Relaxed crystal structures

YCu2O4 (I41/a), relaxed in r2SCAN:
{"group": "I4_1/a", "origin": 2, "cell": {"a": 5.637, "c": 9.56}, "sites": [["Y", "4b", 0, 0.25, 0.625], ["Cu", "8c", 0, 0, 0], ["O", "16f", 0.2905, 0.1035, 0.0732]]}

BaYCu2O5 (Cmcm), relaxed in r2SCAN:
{"group": "Cmcm", "cell": {"a": 3.842, "b": 32.812, "c": 3.815}, "sites": [["Ba", "4c", 0, 0.4015, 0.25], ["Y", "4c", 0, 0.2853, 0.25], ["Cu", "4c", 0, 0.0312, 0.25], ["Cu", "4c", 0, 0.1574, 0.25], ["O", "4c", 0, 0.9743, 0.25], ["O", "4c", 0, 0.0862, 0.25], ["O", "4c", 0, 0.6624, 0.25], ["O", "4c", 0, 0.8372, 0.25], ["O", "4c", 0, 0.7501, 0.25]]}

YCu2O4 (I41/a), relaxed in PBE:
{"group": "I4_1/a", "origin": 2, "cell": {"a": 5.699, "c": 9.64}, "sites": [["Y", "4b", 0, 0.25, 0.625], ["Cu", "8c", 0, 0, 0], ["O", "16f", 0.2915, 0.1008, 0.0731]]}
